Relaxed structures: Fd-3m C(100) on I41/amd BaCu2O2(001)

5 cells of C(100) on 1 of BaCu2O2(001), with [01-3] along [100]; the film is strained by +1.2% and +1.2% in the plane and −0.2% along its normal. The learned potential PET-MAD placed the film on the substrate, for up to three pairs of terminations. DFT then relaxed up to 6 Å on each side of the interface, with the rest of the substrate held and the rest of the film rigid, and the same atoms of each slab alone.

The interface (Ba8C80Cu16H10O16), relaxed in r2SCAN+rVV10:
130
Lattice="5.6927 0 0 0 5.6927 0 0 0 48" pbc="T T F"
Ba 2.846 5.625 6.628
O 5.657 0.018 6.664
Cu 5.679 1.822 6.693
O 2.84 2.892 7.044
Cu 1.48 2.893 8.236
Cu 4.196 2.895 8.243
O 2.843 0.006 9.346
Ba 5.687 0.007 9.267
O 5.687 2.953 9.305
Cu 2.845 1.444 10.504
Cu 2.845 4.246 10.492
O 2.846 2.846 11.704
Ba 0 2.846 11.807
O 0 0 11.911
Cu 1.423 0 13.061
Cu 4.269 0 13.061
O 2.846 0 14.211
Ba 2.846 2.846 14.314
O 0 2.846 14.418
Cu 0 1.423 15.568
Cu 0 4.269 15.568
O 0 0 16.717
Ba 2.846 0 16.821
O 2.846 2.846 16.925
Cu 1.423 2.846 18.074
Cu 4.269 2.846 18.074
O 0 2.846 19.224
Ba 0 0 19.328
O 2.846 0 19.431
Cu 2.878 1.398 20.62
Cu 2.877 4.297 20.63
O 2.901 2.843 21.738
O 0.056 0.004 21.865
Ba 0.061 2.804 21.859
Cu 1.524 5.639 22.934
Cu 4.289 5.605 22.956
O 2.89 5.632 24.098
O 5.465 3.427 24.243
Ba 2.949 2.696 24.401
Cu 5.613 4.579 25.598
C 0.352 0.014 27.021
C 4.146 1.831 27.165
C 1.822 2.955 27.248
C 4.787 3.134 27.188
C 2.443 4.208 27.261
C 5.066 0.798 27.842
C 1.531 5.281 27.839
C 2.794 1.972 27.9
C 0.446 3.018 27.93
C 3.813 4.074 27.926
C 2.183 0.75 28.718
C 4.406 5.295 28.735
C 5.657 1.852 28.84
C 3.302 3.014 28.939
C 0.927 4.178 28.859
C 3.295 0.177 29.644
C 1.056 1.298 29.694
C 4.461 2.442 29.745
C 2.136 3.596 29.748
C 5.535 4.747 29.702
C 0.45 0.175 30.59
C 3.874 1.302 30.589
C 1.59 2.445 30.606
C 5.003 3.593 30.61
C 2.718 4.739 30.589
C 5.004 0.743 31.484
C 2.727 1.882 31.484
C 0.45 3.02 31.484
C 3.866 4.159 31.484
C 1.588 5.298 31.484
C 2.158 0.743 32.372
C 5.573 1.882 32.372
C 3.296 3.02 32.372
C 1.019 4.159 32.372
C 4.435 5.298 32.372
C 3.296 0.174 33.26
C 1.019 1.313 33.26
C 4.435 2.451 33.26
C 2.158 3.59 33.26
C 5.573 4.728 33.26
C 0.45 0.174 34.148
C 3.866 1.313 34.148
C 1.588 2.451 34.148
C 5.004 3.59 34.148
C 2.727 4.728 34.148
C 5.004 0.743 35.036
C 2.727 1.882 35.036
C 0.45 3.02 35.036
C 3.866 4.159 35.036
C 1.588 5.298 35.036
C 2.158 0.743 35.923
C 5.573 1.882 35.923
C 3.296 3.02 35.923
C 1.019 4.159 35.923
C 4.435 5.298 35.923
C 3.296 0.174 36.807
C 1.019 1.313 36.807
C 4.434 2.451 36.807
C 2.158 3.59 36.807
C 5.573 4.728 36.807
C 0.45 0.174 37.693
C 3.866 1.313 37.693
C 1.589 2.451 37.693
C 5.004 3.59 37.693
C 2.727 4.728 37.693
C 5.003 0.741 38.574
C 2.726 1.88 38.574
C 0.449 3.018 38.574
C 3.865 4.157 38.574
C 1.588 5.295 38.574
C 2.155 0.738 39.471
C 5.571 1.877 39.471
C 3.294 3.015 39.471
C 1.017 4.154 39.471
C 4.432 5.292 39.471
C 3.363 0.306 40.304
C 1.086 1.445 40.304
C 4.502 2.583 40.304
C 2.225 3.722 40.304
C 5.64 4.86 40.304
H 0.394 0.069 40.564
H 3.81 1.207 40.564
H 1.533 2.346 40.564
H 4.948 3.484 40.564
H 2.671 4.623 40.564
H 0.902 1.079 41.314
H 4.318 2.217 41.314
H 2.04 3.356 41.314
H 5.456 4.494 41.314
H 3.179 5.633 41.314

The strained slab of Fd-3m C(100) alone (C80H10), relaxed in r2SCAN+rVV10:
90
Lattice="5.6927 0 0 0 5.6927 0 0 0 28" pbc="T T F"
C 0.435 5.641 6.853
C 4.228 1.75 7.031
C 1.904 2.882 7.033
C 4.833 2.99 7.043
C 2.513 4.124 7.043
C 1.597 5.201 7.649
C 5.162 0.706 7.666
C 2.858 1.889 7.703
C 0.52 2.934 7.71
C 3.883 3.984 7.708
C 2.258 0.669 8.53
C 4.486 5.199 8.536
C 0.049 1.776 8.659
C 3.371 2.936 8.748
C 0.996 4.09 8.653
C 3.372 0.095 9.448
C 1.134 1.217 9.51
C 5.61 4.66 9.507
C 4.537 2.361 9.555
C 2.205 3.511 9.552
C 0.527 0.091 10.399
C 3.951 1.221 10.397
C 1.667 2.364 10.419
C 5.077 3.509 10.419
C 2.793 4.653 10.393
C 5.08 0.66 11.293
C 2.803 1.798 11.293
C 0.526 2.937 11.293
C 3.941 4.075 11.293
C 1.664 5.214 11.293
C 2.233 0.66 12.181
C 5.649 1.798 12.181
C 3.372 2.937 12.181
C 1.095 4.075 12.181
C 4.511 5.214 12.181
C 3.372 0.09 13.069
C 1.095 1.229 13.069
C 4.511 2.367 13.069
C 2.233 3.506 13.069
C 5.649 4.644 13.069
C 0.526 0.09 13.957
C 3.941 1.229 13.957
C 1.664 2.367 13.957
C 5.08 3.506 13.957
C 2.803 4.644 13.957
C 5.08 0.66 14.845
C 2.803 1.798 14.845
C 0.526 2.937 14.845
C 3.941 4.075 14.845
C 1.664 5.214 14.845
C 2.233 0.66 15.733
C 5.649 1.798 15.733
C 3.372 2.937 15.733
C 1.095 4.075 15.733
C 4.511 5.214 15.733
C 3.372 0.09 16.616
C 1.095 1.229 16.616
C 4.51 2.368 16.616
C 2.233 3.506 16.616
C 5.649 4.645 16.616
C 0.526 0.09 17.502
C 3.941 1.229 17.502
C 1.664 2.367 17.502
C 5.08 3.506 17.502
C 2.803 4.644 17.502
C 5.079 0.657 18.383
C 2.802 1.796 18.383
C 0.525 2.934 18.383
C 3.941 4.073 18.383
C 1.663 5.211 18.383
C 2.231 0.654 19.281
C 5.647 1.793 19.281
C 3.37 2.931 19.281
C 1.093 4.07 19.281
C 4.508 5.208 19.281
C 3.439 0.223 20.113
C 1.162 1.361 20.113
C 4.577 2.5 20.113
C 2.3 3.638 20.113
C 0.023 4.777 20.113
H 3.886 1.123 20.373
H 1.609 2.262 20.373
H 5.024 3.401 20.373
H 2.747 4.539 20.373
H 0.47 5.678 20.373
H 0.978 0.995 21.124
H 4.393 2.134 21.124
H 2.116 3.272 21.124
H 5.532 4.411 21.124
H 3.255 5.549 21.124
